Relaxed structures from a DFT study of an adlayer of MoCp on Mo(111)

They can include metastable forms and reference structures, such as a clean host or a free molecule. Learned potentials proposed many of the starting structures, and made any amorphous part.

A slab (C20H20Mo112), relaxed in rev-vdW-DF2 with the first 54 atoms held:
152
Lattice="13.3588 0 0 -6.6794 11.5691 0 0 0 30" pbc="T T F"
Mo 0 2.571 6
Mo 4.453 2.571 6
Mo 8.906 2.571 6
Mo -2.226 6.427 6
Mo 2.227 6.427 6
Mo 6.679 6.427 6
Mo -4.453 10.284 6
Mo 0 10.284 6
Mo 4.453 10.284 6
Mo 2.227 1.286 6.909
Mo 6.679 1.286 6.909
Mo 11.132 1.286 6.909
Mo 0 5.142 6.909
Mo 4.453 5.142 6.909
Mo 8.906 5.142 6.909
Mo -2.226 8.998 6.909
Mo 2.226 8.998 6.909
Mo 6.679 8.998 6.909
Mo 0 0 7.818
Mo 4.453 0 7.818
Mo 8.906 0 7.818
Mo -2.227 3.856 7.818
Mo 2.226 3.856 7.818
Mo 6.679 3.856 7.818
Mo -4.453 7.713 7.818
Mo 0 7.713 7.818
Mo 4.453 7.713 7.818
Mo 0 2.571 8.727
Mo 4.453 2.571 8.727
Mo 8.906 2.571 8.727
Mo -2.226 6.427 8.727
Mo 2.227 6.427 8.727
Mo 6.679 6.427 8.727
Mo -4.453 10.284 8.727
Mo 0 10.284 8.727
Mo 4.453 10.284 8.727
Mo 2.227 1.286 9.636
Mo 6.679 1.286 9.636
Mo 11.132 1.286 9.636
Mo 0 5.142 9.636
Mo 4.453 5.142 9.636
Mo 8.906 5.142 9.636
Mo -2.226 8.998 9.636
Mo 2.226 8.998 9.636
Mo 6.679 8.998 9.636
Mo 0 0 10.545
Mo 4.453 0 10.545
Mo 8.906 0 10.545
Mo -2.227 3.856 10.545
Mo 2.226 3.856 10.545
Mo 6.679 3.856 10.545
Mo -4.453 7.713 10.545
Mo 0 7.713 10.545
Mo 4.453 7.713 10.545
Mo 0.006 2.566 11.466
Mo 4.442 2.572 11.465
Mo 8.904 2.57 11.478
Mo -2.222 6.43 11.473
Mo 2.224 6.422 11.48
Mo 6.673 6.433 11.482
Mo -4.461 10.289 11.463
Mo -0.005 10.284 11.476
Mo 4.457 10.28 11.464
Mo 2.228 1.292 12.376
Mo 6.69 1.297 12.37
Mo 11.12 1.3 12.382
Mo -0.007 5.144 12.387
Mo 4.461 5.134 12.363
Mo 8.899 5.139 12.386
Mo -2.224 8.983 12.383
Mo 2.236 9 12.358
Mo 6.68 8.98 12.384
Mo 0.006 0.003 13.305
Mo -2.213 3.858 13.276
Mo 2.23 3.862 13.329
Mo 6.658 3.857 13.289
Mo -4.45 7.722 13.289
Mo 0.037 7.723 13.311
Mo 4.428 7.698 13.31
Mo 2.229 11.546 13.276
Mo -2.233 11.561 13.308
Mo 4.457 2.538 14.125
Mo 4.486 10.303 14.116
Mo 0.024 2.566 14.192
Mo -2.224 6.424 14.239
Mo 2.244 6.395 14.193
Mo 6.676 6.414 14.231
Mo -4.458 10.294 14.172
Mo -0.004 10.314 14.201
Mo 8.878 2.58 14.265
Mo 6.72 1.272 15.049
Mo 11.11 1.326 15.048
Mo 8.875 5.141 15.017
Mo -2.201 8.956 15.033
Mo 2.216 1.28 15.138
Mo 4.461 5.121 15.146
Mo 0.003 5.165 15.057
Mo 2.243 9.012 15.134
Mo 6.691 8.95 15.076
Mo -2.227 3.858 15.81
Mo -4.457 7.722 15.814
Mo -0.04 7.672 15.787
Mo 4.44 0.009 15.906
Mo 6.659 3.865 15.899
Mo 4.424 7.792 15.932
Mo 2.214 11.558 15.888
Mo 6.673 11.557 15.941
Mo 2.229 3.804 15.997
Mo 4.547 10.378 16.642
Mo 4.495 2.431 16.66
Mo -0.166 2.647 16.826
Mo -4.412 10.152 16.786
C 3.744 5.206 17.412
C 5.25 5.252 17.366
C 2.393 8.38 17.394
C 1.681 9.693 17.365
H 0.595 9.714 17.536
H 5.766 6.203 17.582
H 3.202 6.114 17.68
H 1.798 7.483 17.651
C 3.372 3.97 18.15
C 5.726 4.019 18.068
C 3.695 8.61 18.096
C 2.552 10.683 18.058
H -2.151 4.588 18.277
H 10.586 1.945 18.359
C -1.451 3.76 18.447
H -2.508 8.341 18.441
H 6.713 3.951 18.54
C 11.565 2.374 18.555
C 4.58 3.34 18.645
H 8.222 7.706 18.592
C -4.714 8.712 18.635
C -3.325 9.043 18.588
C 3.705 9.976 18.605
H 2.138 11.56 18.569
H 2.445 3.898 18.711
H 4.203 7.823 18.665
C -0.074 3.901 18.823
C -3.196 10.452 18.787
H 0.46 4.845 18.894
C -5.442 9.916 18.898
H -2.26 11.005 18.858
C -0.628 1.661 18.956
H 6.839 9.983 19.018
C -4.505 10.983 18.997
H 12.79 0.594 19.147
C 0.423 2.608 19.143
H 1.942 0.457 19.175
H 1.423 2.379 19.5
H 4.626 2.634 19.476
H 4.278 10.309 19.473

A slab (C20H20Mo112), relaxed in rev-vdW-DF2 with the first 54 atoms held:
152
Lattice="13.3588 0 0 -6.6794 11.5691 0 0 0 30" pbc="T T F"
Mo 0 2.571 6
Mo 4.453 2.571 6
Mo 8.906 2.571 6
Mo -2.226 6.427 6
Mo 2.227 6.427 6
Mo 6.679 6.427 6
Mo -4.453 10.284 6
Mo 0 10.284 6
Mo 4.453 10.284 6
Mo 2.227 1.286 6.909
Mo 6.679 1.286 6.909
Mo 11.132 1.286 6.909
Mo 0 5.142 6.909
Mo 4.453 5.142 6.909
Mo 8.906 5.142 6.909
Mo -2.226 8.998 6.909
Mo 2.226 8.998 6.909
Mo 6.679 8.998 6.909
Mo 0 0 7.818
Mo 4.453 0 7.818
Mo 8.906 0 7.818
Mo -2.227 3.856 7.818
Mo 2.226 3.856 7.818
Mo 6.679 3.856 7.818
Mo -4.453 7.713 7.818
Mo 0 7.713 7.818
Mo 4.453 7.713 7.818
Mo 0 2.571 8.727
Mo 4.453 2.571 8.727
Mo 8.906 2.571 8.727
Mo -2.226 6.427 8.727
Mo 2.227 6.427 8.727
Mo 6.679 6.427 8.727
Mo -4.453 10.284 8.727
Mo 0 10.284 8.727
Mo 4.453 10.284 8.727
Mo 2.227 1.286 9.636
Mo 6.679 1.286 9.636
Mo 11.132 1.286 9.636
Mo 0 5.142 9.636
Mo 4.453 5.142 9.636
Mo 8.906 5.142 9.636
Mo -2.226 8.998 9.636
Mo 2.226 8.998 9.636
Mo 6.679 8.998 9.636
Mo 0 0 10.545
Mo 4.453 0 10.545
Mo 8.906 0 10.545
Mo -2.227 3.856 10.545
Mo 2.226 3.856 10.545
Mo 6.679 3.856 10.545
Mo -4.453 7.713 10.545
Mo 0 7.713 10.545
Mo 4.453 7.713 10.545
Mo 0.006 2.565 11.46
Mo 4.443 2.568 11.466
Mo 8.906 2.567 11.48
Mo -2.222 6.431 11.472
Mo 2.224 6.421 11.475
Mo 6.676 6.431 11.479
Mo -4.457 10.292 11.463
Mo -0.008 10.285 11.477
Mo 4.459 10.287 11.462
Mo 2.236 1.289 12.382
Mo 6.687 1.29 12.387
Mo 11.119 1.296 12.381
Mo -0.008 5.146 12.389
Mo 4.459 5.145 12.39
Mo 8.9 5.138 12.39
Mo -2.225 8.987 12.389
Mo 2.234 9.001 12.355
Mo 6.683 8.978 12.382
Mo 0.015 0.006 13.31
Mo -2.208 3.849 13.278
Mo 2.221 3.848 13.325
Mo 6.673 3.849 13.279
Mo -4.449 7.728 13.279
Mo 0.036 7.732 13.301
Mo 4.43 7.726 13.284
Mo 2.228 11.542 13.283
Mo -2.235 11.566 13.326
Mo 4.494 10.305 14.118
Mo 0.008 2.552 14.183
Mo 4.457 2.571 14.18
Mo -2.236 6.417 14.248
Mo 2.248 6.403 14.214
Mo -4.46 10.294 14.183
Mo -0.009 10.312 14.213
Mo 8.902 2.556 14.277
Mo 6.665 6.421 14.276
Mo 8.903 5.137 15.007
Mo -0.01 5.177 15.04
Mo -2.2 8.965 15.041
Mo 6.704 1.268 15.058
Mo 11.111 1.312 15.064
Mo 4.452 5.167 15.06
Mo 2.242 9.006 15.121
Mo 6.691 8.96 15.065
Mo 2.256 1.301 15.152
Mo -2.219 3.858 15.807
Mo 6.687 3.852 15.788
Mo -4.451 7.713 15.804
Mo -0.05 7.684 15.781
Mo 4.418 0.025 15.9
Mo 2.222 3.811 15.9
Mo 4.414 7.741 15.903
Mo 2.229 11.521 15.902
Mo 6.681 11.559 15.952
Mo 4.55 10.338 16.647
Mo 4.587 2.648 16.79
Mo -0.113 2.661 16.787
Mo -4.42 10.132 16.787
C 2.45 8.271 17.363
C 1.704 9.569 17.359
H 1.898 7.337 17.56
H 0.619 9.561 17.554
C 3.739 8.51 18.074
C 2.559 10.565 18.069
H 7.29 3.177 18.269
H -1.88 4.735 18.316
C 6.215 3.048 18.441
H 5.44 5.155 18.421
H 8.16 7.537 18.37
H -2.57 8.217 18.4
H 10.701 2.137 18.483
C -1.226 3.87 18.472
C -4.791 8.545 18.499
C 11.715 2.509 18.608
C 5.249 4.094 18.566
H 4.267 7.711 18.608
C -3.406 8.895 18.555
C 3.724 9.869 18.604
H 2.134 11.425 18.6
H 6.053 0.839 18.808
C 5.566 1.81 18.765
C 0.179 3.929 18.752
H 0.777 4.837 18.782
C -5.551 9.714 18.827
C -0.498 1.726 18.939
C 4.001 3.505 18.925
H 6.725 9.76 18.902
C -3.312 10.283 18.872
C 0.618 2.608 19.049
H -2.386 10.829 19.033
H 12.86 0.657 19.132
C 4.209 2.1 19.075
H 3.084 4.051 19.131
C -4.639 10.778 19.062
H 1.764 0.218 19.344
H 1.629 2.328 19.318
H 3.47 1.373 19.387
H 4.293 10.202 19.475

A slab (C20H20Mo112), relaxed in rev-vdW-DF2 with the first 54 atoms held:
152
Lattice="13.3588 0 0 -6.6794 11.5691 0 0 0 30" pbc="T T F"
Mo 0 2.571 6
Mo 4.453 2.571 6
Mo 8.906 2.571 6
Mo -2.226 6.427 6
Mo 2.227 6.427 6
Mo 6.679 6.427 6
Mo -4.453 10.284 6
Mo 0 10.284 6
Mo 4.453 10.284 6
Mo 2.227 1.286 6.909
Mo 6.679 1.286 6.909
Mo 11.132 1.286 6.909
Mo 0 5.142 6.909
Mo 4.453 5.142 6.909
Mo 8.906 5.142 6.909
Mo -2.226 8.998 6.909
Mo 2.226 8.998 6.909
Mo 6.679 8.998 6.909
Mo 0 0 7.818
Mo 4.453 0 7.818
Mo 8.906 0 7.818
Mo -2.227 3.856 7.818
Mo 2.226 3.856 7.818
Mo 6.679 3.856 7.818
Mo -4.453 7.713 7.818
Mo 0 7.713 7.818
Mo 4.453 7.713 7.818
Mo 0 2.571 8.727
Mo 4.453 2.571 8.727
Mo 8.906 2.571 8.727
Mo -2.226 6.427 8.727
Mo 2.227 6.427 8.727
Mo 6.679 6.427 8.727
Mo -4.453 10.284 8.727
Mo 0 10.284 8.727
Mo 4.453 10.284 8.727
Mo 2.227 1.286 9.636
Mo 6.679 1.286 9.636
Mo 11.132 1.286 9.636
Mo 0 5.142 9.636
Mo 4.453 5.142 9.636
Mo 8.906 5.142 9.636
Mo -2.226 8.998 9.636
Mo 2.226 8.998 9.636
Mo 6.679 8.998 9.636
Mo 0 0 10.545
Mo 4.453 0 10.545
Mo 8.906 0 10.545
Mo -2.227 3.856 10.545
Mo 2.226 3.856 10.545
Mo 6.679 3.856 10.545
Mo -4.453 7.713 10.545
Mo 0 7.713 10.545
Mo 4.453 7.713 10.545
Mo -0.003 2.572 11.479
Mo 4.46 2.576 11.48
Mo 8.9 2.565 11.48
Mo -2.225 6.43 11.461
Mo 2.227 6.434 11.459
Mo 6.673 6.426 11.478
Mo -4.449 10.281 11.481
Mo 0.004 10.284 11.463
Mo 4.441 10.284 11.467
Mo 2.226 1.28 12.387
Mo 6.672 1.277 12.371
Mo 11.137 1.288 12.39
Mo 0.002 5.118 12.374
Mo 4.459 5.131 12.383
Mo 8.908 5.14 12.361
Mo -2.243 9.008 12.369
Mo 2.237 9.004 12.374
Mo 6.689 9.007 12.382
Mo 4.485 0.003 13.288
Mo 8.885 0.002 13.322
Mo 2.232 3.87 13.286
Mo 6.718 3.857 13.312
Mo 11.112 3.866 13.289
Mo 0.016 7.71 13.293
Mo 4.45 7.711 13.321
Mo 8.904 7.686 13.286
Mo 6.678 11.564 13.28
Mo -2.185 6.445 14.115
Mo -0.012 10.252 14.15
Mo 4.445 2.548 14.22
Mo 8.907 2.535 14.229
Mo 2.229 6.436 14.166
Mo 6.673 6.461 14.201
Mo 4.459 10.283 14.173
Mo -0.013 2.568 14.262
Mo -4.447 10.276 14.278
Mo 2.239 1.285 15.004
Mo 4.492 5.108 15.04
Mo 11.13 1.308 15.059
Mo 0.021 5.111 15.059
Mo 8.915 5.139 15.133
Mo -2.264 9.008 15.073
Mo 2.264 9.006 15.141
Mo 6.698 8.997 15.059
Mo 6.648 1.348 15.155
Mo 0.009 0.001 15.791
Mo 2.221 3.867 15.805
Mo 6.62 3.909 15.832
Mo 11.116 3.88 15.895
Mo 0.006 7.7 15.935
Mo 4.431 7.733 15.895
Mo 8.901 7.662 15.904
Mo -2.253 11.508 15.922
Mo 2.265 11.487 15.902
Mo -2.14 6.501 16.644
Mo -0.067 10.291 16.669
Mo 2.256 6.297 16.777
Mo 4.57 10.378 16.808
C 6.419 1.957 17.313
C 9.243 4.352 17.38
C 8.41 5.596 17.369
H 8.757 3.393 17.59
H 7.33 5.525 17.612
C 7.371 0.842 17.687
C 5.087 1.428 17.678
H 4.197 2.053 17.735
H 6.666 2.946 17.798
H 8.415 1.1 17.939
C 10.517 4.681 18.081
C 9.206 6.653 18.064
C 5.229 0.179 18.349
H -0.101 0.695 18.285
H 3.404 4.003 18.547
H 0.7 4.253 18.531
C -0.041 11.437 18.506
C 5.799 11.51 18.453
H -2.255 3.922 18.612
C 2.841 4.933 18.617
C 1.42 5.063 18.636
C -2.949 6.036 18.607
H 8.736 7.497 18.584
H 6.964 9.598 18.605
C 11.093 0.218 18.703
H 10.636 1.202 18.659
C 6.011 10.115 18.686
C 3.409 6.232 18.824
C 1.107 6.44 18.852
H 4.473 6.438 18.907
H 0.112 6.866 18.947
H -2.252 11.249 18.896
C 2.332 7.155 18.984
C 4.762 9.528 19.027
C 3.777 10.564 19.051
H 2.414 8.223 19.15
H 4.609 8.491 19.301
H 2.73 10.448 19.319
H 0.377 10.847 19.326
H -2.384 6.425 19.455

A slab (C20H20Mo112), relaxed in rev-vdW-DF2 with the first 54 atoms held:
152
Lattice="13.3588 0 0 -6.6794 11.5691 0 0 0 30" pbc="T T F"
Mo 0 2.571 6
Mo 4.453 2.571 6
Mo 8.906 2.571 6
Mo -2.226 6.427 6
Mo 2.227 6.427 6
Mo 6.679 6.427 6
Mo -4.453 10.284 6
Mo 0 10.284 6
Mo 4.453 10.284 6
Mo 2.227 1.286 6.909
Mo 6.679 1.286 6.909
Mo 11.132 1.286 6.909
Mo 0 5.142 6.909
Mo 4.453 5.142 6.909
Mo 8.906 5.142 6.909
Mo -2.226 8.998 6.909
Mo 2.226 8.998 6.909
Mo 6.679 8.998 6.909
Mo 0 0 7.818
Mo 4.453 0 7.818
Mo 8.906 0 7.818
Mo -2.227 3.856 7.818
Mo 2.226 3.856 7.818
Mo 6.679 3.856 7.818
Mo -4.453 7.713 7.818
Mo 0 7.713 7.818
Mo 4.453 7.713 7.818
Mo 0 2.571 8.727
Mo 4.453 2.571 8.727
Mo 8.906 2.571 8.727
Mo -2.226 6.427 8.727
Mo 2.227 6.427 8.727
Mo 6.679 6.427 8.727
Mo -4.453 10.284 8.727
Mo 0 10.284 8.727
Mo 4.453 10.284 8.727
Mo 2.227 1.286 9.636
Mo 6.679 1.286 9.636
Mo 11.132 1.286 9.636
Mo 0 5.142 9.636
Mo 4.453 5.142 9.636
Mo 8.906 5.142 9.636
Mo -2.226 8.998 9.636
Mo 2.226 8.998 9.636
Mo 6.679 8.998 9.636
Mo 0 0 10.545
Mo 4.453 0 10.545
Mo 8.906 0 10.545
Mo -2.227 3.856 10.545
Mo 2.226 3.856 10.545
Mo 6.679 3.856 10.545
Mo -4.453 7.713 10.545
Mo 0 7.713 10.545
Mo 4.453 7.713 10.545
Mo 0.007 2.566 11.461
Mo 4.442 2.568 11.466
Mo 8.908 2.565 11.477
Mo -2.222 6.433 11.472
Mo 2.227 6.427 11.477
Mo 6.674 6.433 11.473
Mo -4.457 10.293 11.459
Mo -0.007 10.284 11.477
Mo 4.455 10.285 11.457
Mo 2.236 1.291 12.383
Mo 6.689 1.286 12.386
Mo 11.122 1.298 12.379
Mo 4.459 5.146 12.392
Mo 8.902 5.136 12.382
Mo -0.002 5.154 12.397
Mo -2.222 8.986 12.391
Mo 2.233 9.003 12.366
Mo 6.681 8.986 12.38
Mo 0.014 0.009 13.319
Mo -2.205 3.848 13.276
Mo 6.677 3.849 13.272
Mo 2.218 3.852 13.327
Mo -4.453 7.732 13.279
Mo 0.03 7.727 13.293
Mo 4.432 7.733 13.295
Mo 2.226 11.536 13.279
Mo -2.24 11.564 13.323
Mo 4.472 10.316 14.137
Mo 0.008 2.561 14.186
Mo 4.458 2.567 14.176
Mo -2.253 6.411 14.246
Mo -4.46 10.288 14.18
Mo -0.001 10.309 14.224
Mo 8.906 2.561 14.27
Mo 2.24 6.419 14.264
Mo 6.695 6.413 14.262
Mo 6.698 1.279 15.044
Mo 8.907 5.135 15.011
Mo 4.469 5.155 15.048
Mo -2.194 8.958 15.044
Mo 11.119 1.31 15.072
Mo -0.017 5.188 15.051
Mo 2.196 8.991 15.132
Mo 6.668 8.973 15.069
Mo 2.252 1.299 15.15
Mo -2.221 3.858 15.806
Mo 6.689 3.855 15.788
Mo -4.454 7.713 15.806
Mo -0.047 7.7 15.812
Mo 4.503 7.708 15.817
Mo 4.405 0.021 15.891
Mo 8.929 0.02 15.91
Mo 2.237 3.806 15.899
Mo -0.004 0.008 15.951
Mo 4.433 10.311 16.648
Mo 4.592 2.636 16.788
Mo -0.103 2.671 16.788
Mo -4.437 10.144 16.778
C 1.519 8.853 17.284
H 0.79 8.099 17.728
C 2.951 8.584 17.66
C 1.297 10.261 17.681
H 0.305 10.708 17.748
H 3.25 7.541 17.881
H 6.437 4.684 18.267
H -3.527 7.573 18.307
H 7.187 2.08 18.417
H 10.613 3.296 18.358
C 5.775 3.826 18.435
H -0.841 5.23 18.396
C 2.455 10.756 18.353
C -1.669 3.143 18.491
H 7.195 8.2 18.481
C -3.947 8.572 18.463
C 3.435 9.694 18.483
C 6.178 2.46 18.561
C -0.672 4.167 18.553
C 8.025 8.893 18.602
C -3.191 9.758 18.744
C -1.039 1.9 18.824
C 4.38 3.904 18.762
H 3.796 4.82 18.805
H -2.105 9.817 18.774
H 9.162 0.117 18.923
H 11.818 0.94 18.899
C 5.033 1.691 18.923
C 0.575 3.554 18.875
C -5.437 10.276 18.932
H 1.511 4.081 19.039
C -4.113 10.8 19.042
H 5.032 0.626 19.137
C 0.338 2.157 19.066
C 3.933 2.591 19.073
H 6.998 10.811 19.131
H 2.83 0.245 19.313
H 4.168 9.61 19.291
H 1.072 1.413 19.352
H 2.93 2.328 19.387

A slab (C25H25Mo113), relaxed in rev-vdW-DF2 with the first 54 atoms held:
163
Lattice="13.3588 0 0 -6.6794 11.5691 0 0 0 30" pbc="T T F"
Mo 0 2.571 6
Mo 4.453 2.571 6
Mo 8.906 2.571 6
Mo -2.226 6.427 6
Mo 2.227 6.427 6
Mo 6.679 6.427 6
Mo -4.453 10.284 6
Mo 0 10.284 6
Mo 4.453 10.284 6
Mo 2.227 1.286 6.909
Mo 6.679 1.286 6.909
Mo 11.132 1.286 6.909
Mo 0 5.142 6.909
Mo 4.453 5.142 6.909
Mo 8.906 5.142 6.909
Mo -2.226 8.998 6.909
Mo 2.226 8.998 6.909
Mo 6.679 8.998 6.909
Mo 0 0 7.818
Mo 4.453 0 7.818
Mo 8.906 0 7.818
Mo -2.227 3.856 7.818
Mo 2.226 3.856 7.818
Mo 6.679 3.856 7.818
Mo -4.453 7.713 7.818
Mo 0 7.713 7.818
Mo 4.453 7.713 7.818
Mo 0 2.571 8.727
Mo 4.453 2.571 8.727
Mo 8.906 2.571 8.727
Mo -2.226 6.427 8.727
Mo 2.227 6.427 8.727
Mo 6.679 6.427 8.727
Mo -4.453 10.284 8.727
Mo 0 10.284 8.727
Mo 4.453 10.284 8.727
Mo 2.227 1.286 9.636
Mo 6.679 1.286 9.636
Mo 11.132 1.286 9.636
Mo 0 5.142 9.636
Mo 4.453 5.142 9.636
Mo 8.906 5.142 9.636
Mo -2.226 8.998 9.636
Mo 2.226 8.998 9.636
Mo 6.679 8.998 9.636
Mo 0 0 10.545
Mo 4.453 0 10.545
Mo 8.906 0 10.545
Mo -2.227 3.856 10.545
Mo 2.226 3.856 10.545
Mo 6.679 3.856 10.545
Mo -4.453 7.713 10.545
Mo 0 7.713 10.545
Mo 4.453 7.713 10.545
Mo -0.001 10.279 11.447
Mo -0.006 2.558 11.477
Mo 4.47 2.568 11.484
Mo 8.905 2.565 11.482
Mo -2.227 6.43 11.452
Mo 2.222 6.433 11.458
Mo 6.683 6.434 11.48
Mo -4.452 10.283 11.472
Mo 4.444 10.286 11.469
Mo 2.227 1.284 12.385
Mo 6.684 1.285 12.376
Mo 11.133 1.282 12.387
Mo 0.004 5.11 12.36
Mo 4.469 5.126 12.385
Mo 8.911 5.148 12.359
Mo -2.235 9.014 12.374
Mo 2.233 9.001 12.373
Mo 6.676 9.018 12.387
Mo 4.484 0.001 13.313
Mo 8.876 0.002 13.325
Mo 2.236 3.841 13.253
Mo 6.718 3.867 13.304
Mo 11.126 3.861 13.285
Mo 0.003 7.705 13.292
Mo 4.451 7.695 13.299
Mo 8.904 7.707 13.295
Mo 6.67 11.555 13.319
Mo -2.2 6.435 14.109
Mo 4.475 2.564 14.237
Mo 8.956 2.552 14.21
Mo 2.225 6.405 14.169
Mo 6.681 6.489 14.223
Mo -4.455 10.31 14.198
Mo 0.016 10.266 14.164
Mo 4.419 10.291 14.176
Mo -0.014 2.532 14.251
Mo 0.013 5.086 15.03
Mo 2.244 1.253 15.055
Mo 11.125 1.3 15.075
Mo 4.49 5.109 15.052
Mo 8.927 5.119 15.099
Mo 2.267 8.924 15.112
Mo -2.288 9.036 15.111
Mo 6.686 9.028 15.103
Mo 6.655 1.387 15.154
Mo 2.228 3.817 15.782
Mo 6.69 4.005 15.834
Mo -2.142 3.873 15.902
Mo -0.003 7.647 15.908
Mo 4.366 7.681 15.909
Mo -4.404 7.829 15.898
Mo -2.247 11.534 15.947
Mo 6.678 11.516 15.909
Mo 2.21 11.498 16.038
Mo -2.191 6.469 16.632
Mo 0.009 10.171 16.615
Mo 2.18 6.142 16.832
Mo 4.417 10.229 16.79
Mo -4.448 10.376 16.959
C 7.024 2.113 17.244
C 8.404 5.159 17.299
C 5.797 1.311 17.425
H 9.235 3.08 17.375
C 9.445 4.136 17.433
H 4.896 1.898 17.636
C 8.161 1.28 17.716
H 6.928 3.126 17.724
H 7.359 4.981 17.683
C 9.021 6.392 17.862
H 2.909 3.366 18.129
H 0.271 3.998 18.082
C 7.619 0.04 18.224
C 6.159 0.084 18.165
H 9.049 1.692 18.195
C 10.577 4.667 18.181
H 8.378 7.211 18.211
C 2.475 4.355 18.341
H 4.285 7.566 18.327
C 1.077 4.665 18.381
H 6.566 8.927 18.39
C 4.375 8.649 18.474
H 3.922 0.781 18.605
C -3.11 6.032 18.56
C 5.595 9.362 18.584
H -2.083 4.043 18.744
H 2.255 9.29 18.726
H -2.045 9.664 18.653
C -3.392 11.489 18.728
C 3.306 9.554 18.758
C -3.014 10.111 18.844
C 3.189 5.479 18.879
C 0.935 5.986 18.896
C 5.286 10.725 18.893
H 4.263 5.512 19.045
C 3.872 10.832 19.017
H 1.416 11.053 19.029
H -1.061 11.313 19.046
C 1.913 0.025 19.075
H 1.352 0.955 19.139
H -0.002 6.511 19.061
H 5.979 11.542 19.056
C 2.232 6.466 19.237
H 10.026 0.166 19.306
C -4.15 9.39 19.273
H -2.654 6.582 19.386
H -4.17 8.341 19.546
C -5.201 10.309 19.463
H 2.443 7.409 19.728
H 7.214 10.071 19.924

A slab (C25H25Mo113), relaxed in rev-vdW-DF2 with the first 54 atoms held:
163
Lattice="13.3588 0 0 -6.6794 11.5691 0 0 0 30" pbc="T T F"
Mo 0 2.571 6
Mo 4.453 2.571 6
Mo 8.906 2.571 6
Mo -2.226 6.427 6
Mo 2.227 6.427 6
Mo 6.679 6.427 6
Mo -4.453 10.284 6
Mo 0 10.284 6
Mo 4.453 10.284 6
Mo 2.227 1.286 6.909
Mo 6.679 1.286 6.909
Mo 11.132 1.286 6.909
Mo 0 5.142 6.909
Mo 4.453 5.142 6.909
Mo 8.906 5.142 6.909
Mo -2.226 8.998 6.909
Mo 2.226 8.998 6.909
Mo 6.679 8.998 6.909
Mo 0 0 7.818
Mo 4.453 0 7.818
Mo 8.906 0 7.818
Mo -2.227 3.856 7.818
Mo 2.226 3.856 7.818
Mo 6.679 3.856 7.818
Mo -4.453 7.713 7.818
Mo 0 7.713 7.818
Mo 4.453 7.713 7.818
Mo 0 2.571 8.727
Mo 4.453 2.571 8.727
Mo 8.906 2.571 8.727
Mo -2.226 6.427 8.727
Mo 2.227 6.427 8.727
Mo 6.679 6.427 8.727
Mo -4.453 10.284 8.727
Mo 0 10.284 8.727
Mo 4.453 10.284 8.727
Mo 2.227 1.286 9.636
Mo 6.679 1.286 9.636
Mo 11.132 1.286 9.636
Mo 0 5.142 9.636
Mo 4.453 5.142 9.636
Mo 8.906 5.142 9.636
Mo -2.226 8.998 9.636
Mo 2.226 8.998 9.636
Mo 6.679 8.998 9.636
Mo 0 0 10.545
Mo 4.453 0 10.545
Mo 8.906 0 10.545
Mo -2.227 3.856 10.545
Mo 2.226 3.856 10.545
Mo 6.679 3.856 10.545
Mo -4.453 7.713 10.545
Mo 0 7.713 10.545
Mo 4.453 7.713 10.545
Mo 2.228 6.428 11.448
Mo 0.001 2.558 11.483
Mo 4.452 2.569 11.46
Mo 8.907 2.573 11.469
Mo -2.224 6.424 11.469
Mo 6.67 6.421 11.47
Mo -4.463 10.295 11.464
Mo 0.004 10.296 11.486
Mo 4.453 10.289 11.459
Mo 2.228 1.273 12.391
Mo 6.686 1.285 12.394
Mo 11.132 1.293 12.402
Mo 0.008 5.143 12.356
Mo 4.455 5.129 12.368
Mo 8.913 5.141 12.384
Mo -2.215 9 12.383
Mo 2.218 9.015 12.379
Mo 6.681 9.004 12.377
Mo 8.892 7.709 13.231
Mo 8.908 0.017 13.304
Mo -2.198 3.845 13.282
Mo 2.217 3.842 13.289
Mo 6.675 3.857 13.303
Mo 0.003 7.714 13.261
Mo 4.459 7.722 13.286
Mo -2.219 11.562 13.306
Mo 6.66 11.565 13.343
Mo 2.232 6.445 14.102
Mo 4.454 2.556 14.159
Mo 8.905 2.579 14.21
Mo -2.21 6.443 14.197
Mo -4.442 10.265 14.188
Mo 4.441 10.289 14.185
Mo 0.027 2.559 14.283
Mo 6.665 6.4 14.258
Mo 0.008 10.306 14.304
Mo 8.935 5.127 15.018
Mo -2.219 8.975 15.039
Mo 2.23 9.012 15.048
Mo 2.226 1.235 15.106
Mo 6.7 1.323 15.113
Mo 11.106 1.313 15.131
Mo 4.437 5.133 15.065
Mo -0.005 5.161 15.064
Mo 6.686 9.001 15.079
Mo -2.226 3.859 15.827
Mo 8.888 7.707 15.756
Mo 8.971 0.105 15.941
Mo 6.683 3.826 15.885
Mo 2.315 3.87 15.855
Mo 4.411 7.702 15.862
Mo 0.038 7.763 15.895
Mo 6.681 11.458 15.924
Mo -2.294 11.566 15.903
Mo 2.216 6.471 16.632
Mo 4.409 2.548 16.76
Mo 4.336 10.217 16.812
Mo 8.948 2.858 16.921
Mo -4.433 10.048 16.853
C -0.604 4.985 17.227
C 0.83 4.761 17.632
C -0.869 6.396 17.591
H -1.866 6.832 17.64
H -1.244 4.202 17.695
H 1.115 3.723 17.888
H 9.166 7.138 18.014
H -2.938 5.32 18.102
H 1.794 9.044 18.134
H 8.762 0.144 18.294
C 0.26 6.929 18.291
C -4.321 8.205 18.273
H 6.807 8.409 18.298
H -2.146 11.518 18.32
C 9.852 4.452 18.412
C 2.704 9.551 18.436
C 2.882 10.965 18.44
C 4.436 1.03 18.466
H 7.773 5.3 18.503
C 1.258 5.887 18.474
C 7.777 8.838 18.531
H 2.217 1.395 18.567
H 6.565 1.582 18.574
C 3.228 1.785 18.655
C 5.536 1.897 18.683
C 8.446 4.458 18.66
H -2.219 8.868 18.736
C -3.284 9.081 18.745
C 10.371 3.191 18.846
C 3.921 8.946 18.85
H 11.413 2.881 18.862
C 3.603 3.126 18.936
C 5.027 3.206 18.944
H 0.227 7.841 18.891
C 4.211 11.237 18.93
H 4.1 7.88 18.979
H 11.33 0.645 19.095
H 5.591 4.113 19.14
C -5.313 10.116 19.1
H 2.93 3.946 19.155
C 4.828 9.99 19.188
C 8.129 3.233 19.291
H 1.948 5.836 19.32
C -3.91 10.234 19.269
C 9.289 2.437 19.371
H -6.028 10.871 19.407
H 5.799 9.833 19.631
H 7.185 2.977 19.74
H -3.423 11.056 19.776
H 9.355 1.472 19.859
